Relaxed surfaces of Y5WTaO12 (P-1)

Miller indices refer to the conventional cell with roughly a = 6.8 Å, b = 11.6 Å, c = 7.5 Å, alpha = 90.0°, beta = 106.2°, gamma = 115.4°. A slab's termination, or an adsorbate's site, needn't be the most stable one. Unless it was free, the lattice is the bulk crystal's, which may come from another functional.

A (01-1) slab (48 O, 4 Ta, 4 W and 20 Y atoms), relaxed in r2SCAN with the first 35 atoms held:
76
Lattice="6.8441 0 0 0.0999 11.8844 0 0 0 27.1291" pbc="T T F"
O 3.465 2.12 11.274
Ta 1.807 3.143 11.286
O 0.112 4.097 11.256
O 0.082 8.182 11.29
O 3.72 10.01 11.334
O 0.814 1.461 11.691
Y 6.21 6.146 11.996
Y 2.216 8.428 12.034
Y 5.928 10.163 12.097
Y 2.696 0.014 12.16
Y 5.546 2.296 12.198
O 4.097 6.981 12.503
O 4.829 0.261 12.903
O 4.799 4.345 12.938
Ta 3.104 5.299 12.908
O 1.446 6.323 12.92
O 1.291 10.316 12.86
O 2.082 3.6 13.229
O 5.367 9.155 13.9
O 2.368 0.553 14.417
O 5.981 6.373 14.448
O 2.611 8.341 14.404
O 6.097 2.341 14.458
W 4.421 7.574 14.583
O 3.331 5.698 14.842
Y 4.512 0.74 15.128
Y 1.764 10.322 15.085
Y 1.439 2.5 15.222
Y 5.211 4.26 15.316
Y 1.214 6.563 15.359
O 6.491 11.186 15.602
W 5.401 9.311 15.861
O 3.626 2.659 15.986
O 0.51 4.447 16.027
O 3.841 10.512 15.996
O 0.447 0.742 7.625
O 1.098 9.788 8.096
O 4.668 11.718 8.062
O 4.332 3.942 8.385
W 6.434 10.952 8.359
O 1.135 5.79 8.463
O 5.377 9.21 8.659
Y 3.814 1.824 8.939
Y 6.437 4.279 9.016
Y 3.264 5.817 9.087
Y 0.27 7.799 9.102
Y 3.328 9.956 9.105
O 1.63 2.805 9.34
W 0.556 0.899 9.484
O 2.338 0.096 9.816
O 5.801 2.04 9.847
O 5.512 6.124 9.816
O 2.513 7.913 9.766
O 6.547 11.162 10.26
O 2.814 4.854 11.004
O 0.388 8.487 16.107
O 4.444 7.703 16.546
O 0.803 1.426 17.145
O 4.898 0.652 17.492
O 1.5 10.547 17.476
O 4.887 4.738 17.578
O 1.807 6.496 17.614
Ta 6.643 11.512 17.615
O 5.686 9.878 18.007
Y 4.172 2.704 18.201
Y 0.221 4.957 18.236
Y 0.858 8.342 18.311
Y 3.486 10.753 18.309
Y 4.023 6.798 18.372
O 2.104 3.542 18.785
Ta 1.099 1.895 18.94
O 6.186 6.858 18.987
O 2.954 8.722 19.018
O 2.795 0.983 19.212
O 6.337 2.964 19.213
O 0.111 0.241 19.389

A (02-1) slab (72 O, 6 Ta, 6 W and 30 Y atoms), relaxed in r2SCAN:
114
Lattice="6.8441 0 0 2.1326 16.552 0 0 0 27.5968" pbc="T T F"
O 6.641 8.707 6.961
O 8.444 15.51 7.264
O 3.609 9.944 7.642
Y 1.346 10.236 7.729
O 4.298 16.496 7.821
Y 3.709 1.826 7.921
O 2.054 12.243 7.897
O 4.307 7.151 8.025
Ta 5.096 8.819 7.972
W 0.378 0.229 8.063
O 4.384 3.822 8.092
O 6.098 10.772 8.467
O 5.813 1.407 8.592
O 1.64 2.586 8.56
Y 4.228 12.238 8.579
O 5.731 13.827 8.653
Y 6.502 3.991 8.785
O 1.181 5.565 8.843
Y 7.921 13.873 9.043
Y 3.396 5.513 9.295
O 1.259 9.422 9.819
O 5.416 8.665 9.931
O 3.481 1.169 9.996
O 3.294 13.663 10.026
Y 4.825 15.329 9.98
O 0.859 0.407 10.209
O 5.588 5.362 10.246
Y 7.188 7.054 10.194
Ta 1.787 2.123 10.41
W 6.441 10.462 10.459
O 7.431 12.225 10.498
O 4.551 11.155 10.601
O 6.898 2.952 10.771
O 6.97 15.375 10.751
O 2.827 3.79 10.882
O 2.507 7.038 10.87
Y 5.567 0.904 11.016
Y 3.295 9.134 11.007
Y 3.771 12.783 12.042
Y 6.175 4.532 12.32
O 6.482 9.765 12.31
O 2.367 10.714 12.282
W 7.427 11.571 12.311
O 4.509 14.985 12.282
O 2.079 1.74 12.43
O 6.918 6.677 12.378
O 4.803 2.525 12.479
Ta 3.085 3.404 12.797
O 8.513 13.379 12.836
O 3.737 8.363 13.032
O 5.865 12.579 12.961
Y 6.647 14.896 12.981
O 6.096 0.089 13.061
O 4.096 5.126 13.11
Y 2.238 6.612 13.134
O 1.439 4.369 13.224
Y 5.928 8.231 13.798
Y 3.572 16.507 13.798
O 3.572 12.093 14.373
Y 2.773 9.85 14.462
O 7.759 11.336 14.487
O 5.759 16.373 14.536
Y 5.208 1.566 14.616
O 5.99 3.883 14.636
O 1.274 8.099 14.565
O 3.342 3.083 14.761
Ta 1.927 13.058 14.799
O 7.052 13.937 15.118
O 4.938 9.784 15.218
O 2.932 14.722 15.167
O 0.502 1.477 15.314
W 4.428 4.891 15.286
O 2.644 5.748 15.315
O 5.373 6.697 15.287
Y 5.68 11.93 15.277
Y 1.24 3.678 15.555
Y 1.716 7.327 16.59
Y 6.289 15.557 16.581
O 2.504 9.424 16.727
O 2.184 12.672 16.715
O 4.886 1.087 16.846
O 4.957 13.509 16.825
O 7.304 5.307 16.996
O 4.424 4.237 17.099
W 5.415 6 17.137
Ta 3.224 14.339 17.187
Y 4.667 9.408 17.403
O 6.268 11.1 17.351
O 4.152 16.055 17.388
Y 0.186 1.132 17.617
O 1.717 2.798 17.57
O 8.374 15.293 17.601
O 6.44 7.796 17.665
O 3.752 7.04 17.778
Y 1.615 10.949 18.302
Y 3.934 2.589 18.554
O 3.83 10.897 18.754
Y 5.353 12.471 18.812
O 6.124 2.635 18.944
Y 0.783 4.224 19.018
O 3.371 13.875 19.037
O 6.043 15.055 19.005
O 5.757 5.69 19.13
O 7.472 12.64 19.505
W 4.633 16.233 19.533
Ta 6.759 7.643 19.625
O 7.548 9.311 19.572
O 2.957 4.219 19.7
Y 8.146 14.636 19.676
O 2.845 16.518 19.776
Y 3.665 6.226 19.868
O 1.402 6.518 19.954
O 3.411 0.952 20.332
O 5.214 7.755 20.636

A (001) slab (48 O, 4 Ta, 4 W and 20 Y atoms), relaxed in r2SCAN with the first 32 atoms held:
76
Lattice="6.8441 0 0 -1.9329 10.504 0 0 0 28.3761" pbc="T T F"
O 5.774 2.124 11.558
O 0.112 4.652 11.566
O 1.446 7.431 11.579
O 2.611 9.936 11.57
W 0.49 1.078 12.165
Ta 1.807 3.903 12.157
Ta 3.104 6.601 12.179
W 4.421 9.426 12.171
O 2.3 0.568 12.765
O 3.465 3.073 12.757
O 4.799 5.852 12.77
O -0.863 8.38 12.777
Y 5.546 3.765 13.395
O 2.082 5.426 13.447
Y 1.214 9.075 13.396
O 0.814 2.792 13.484
O 3.331 8.072 13.495
O 6.389 0.213 13.655
Y 2.696 1.908 14.721
Y 5.211 7.199 14.732
O 4.829 2.549 15.173
O -0.747 5.146 15.184
O 0.51 7.772 15.192
O 1.687 10.403 15.181
Y 5.828 0.476 15.704
Y 1.439 5.728 15.704
O 1.191 1.053 16.226
O 2.368 3.684 16.215
O 3.626 6.311 16.223
O 4.893 8.908 16.235
Y 4.512 4.258 16.675
Y 0.183 9.548 16.686
Y 4.827 0.948 7.796
Y 0.456 6.177 7.855
O -0.014 1.501 8.231
O 3.763 9.55 8.209
O 1.313 4.295 8.343
O 2.465 6.73 8.315
Y -0.974 10.057 8.636
Y 3.4 4.809 8.81
O 3.212 0.117 9.069
O 4.391 2.72 9.107
O 5.644 5.377 9.134
O 0.047 7.965 9.096
Y -0.246 3.273 9.543
Y 2.268 8.576 9.521
O -1.406 10.258 10.69
O 1.593 2.423 10.849
O 2.867 5.061 10.924
O 4.106 7.71 10.856
Y 3.696 1.415 10.964
Y -0.63 6.753 10.984
O 5.172 0.77 17.804
O -0.483 3.4 17.941
Y 1.622 2.415 17.972
O 0.759 6.062 17.973
Y 4.151 7.691 18.005
O 2.026 8.684 17.974
O 2.52 0.405 18.602
O 3.754 3.055 18.564
O 4.909 5.596 18.586
O -0.612 8.408 18.629
W 5.306 2.064 19.324
Ta -0.183 4.849 19.327
W 2.366 10.353 19.339
Ta 1.106 7.534 19.364
O 0.237 1.497 19.666
O 1.48 4.004 19.726
O 3.935 9.378 19.721
O 2.8 6.781 19.784
Y 3.491 4.731 20.048
Y -0.854 10.043 20.075
O 5.467 3.808 20.52
O 0.048 6.373 20.501
O 1.133 9.118 20.547
O 4.303 1.202 20.751

A (-121) slab (72 O, 6 Ta, 6 W and 30 Y atoms), relaxed in r2SCAN:
114
Lattice="8.6059 0 0 3.7447 13.1662 0 0 0 27.6132" pbc="T T F"
O 5.472 7.854 7.121
O 2.866 4.245 7.286
O 7.578 10.433 7.593
O 3.111 1.39 7.833
Y 8.361 12.52 7.791
O 8.233 4.706 7.92
Y 6.518 5.989 7.89
W 3.888 3.029 8.044
Ta 6.086 9.345 8.032
O 4.72 10.57 8.017
O 10.092 11.39 8.123
O 5.821 1.177 8.477
O 5.421 4.059 8.536
O 7.698 7.836 8.525
Y 7.73 2.663 8.672
O 2.165 7.385 8.701
Y 9.61 9.243 8.688
O 8.773 0.752 8.804
Y 1.533 5.251 9.061
Y 11.948 11.822 9.305
O 7.748 12.816 9.888
Y 1.912 1.185 10.041
O 5.816 6.416 9.956
O 5.883 9.137 9.988
O 9.347 3.166 10.083
Y 3.792 7.804 10.109
O 3.958 2.46 10.187
O 11.2 9.755 10.184
Ta 5.357 1.107 10.326
O 8.701 6.179 10.527
W 7.328 7.618 10.535
O 6.631 2.553 10.679
O 8.492 9.241 10.695
O 3.203 5.717 10.755
O 10.429 12.853 10.847
Y 5.02 4.433 10.934
O 5.093 12.298 10.874
Y 6.885 10.978 11.125
Y 8.381 2.895 12.133
Y 10.246 9.487 12.222
O 1.654 1.602 12.341
O 6.785 4.827 12.289
O 3.533 8.165 12.307
O 4.897 0.973 12.37
W 8.068 6.33 12.382
O 6.667 7.768 12.413
O 8.676 11.339 12.473
Ta 10.005 12.76 12.758
O 9.501 4.761 12.883
O 4.113 4.147 13.014
Y 2.852 6.126 12.988
O 9.494 7.525 13.029
O 5.994 10.783 13.109
O 11.387 11.318 13.078
Y 4.735 12.723 13.14
O 7.632 0.918 13.168
Y 3.391 2.103 13.807
Y 5.263 8.686 13.807
O 7.756 3.287 14.445
Y 5.791 4.648 14.473
O 7.745 6.053 14.535
O 4.532 6.589 14.504
O 2.668 0.059 14.599
O 9.638 9.846 14.584
Y 7.674 11.245 14.625
O 9.631 12.61 14.73
Ta 9.127 4.612 14.855
O 1.85 6.032 15.14
O 1.884 3.232 15.243
O 3.859 9.603 15.2
W 11.064 11.041 15.232
O 5.128 2.603 15.272
O 6.994 9.206 15.306
O 3.741 12.544 15.324
Y 8.886 7.884 15.391
Y 7.007 1.31 15.48
Y 3.641 6.393 16.488
O 5.433 5.074 16.739
Y 5.506 12.938 16.679
O 8.703 4.518 16.766
O 8.757 1.652 16.934
O 10.64 8.13 16.918
O 7.323 11.654 16.858
W 3.198 9.754 17.078
O 10.431 11.192 17.086
Ta 1.425 3.098 17.287
O 2.823 1.745 17.426
O 7.932 7.616 17.429
O 6.04 1.04 17.53
Y 6.734 9.567 17.504
Y 4.869 3.02 17.572
O 4.643 8.234 17.625
O 2.778 4.555 17.726
O 4.71 10.955 17.657
Y 7.184 5.55 18.308
Y 8.993 12.12 18.552
O 6.615 3.453 18.809
Y 7.657 1.542 18.941
Y 9.522 8.128 18.925
O 8.361 9.986 18.912
O 1.36 0.146 19.077
O 0.96 3.028 19.136
O 2.828 9.535 19.088
O 9.04 5.982 19.49
W 2.894 1.177 19.569
O 5.806 6.801 19.596
Ta 4.44 8.026 19.581
Y 4.009 11.383 19.724
O 10.899 12.666 19.693
O 3.671 2.815 19.781
Y 2.165 4.851 19.822
O 2.948 6.938 20.02
O 7.661 13.127 20.328
O 5.054 9.517 20.492
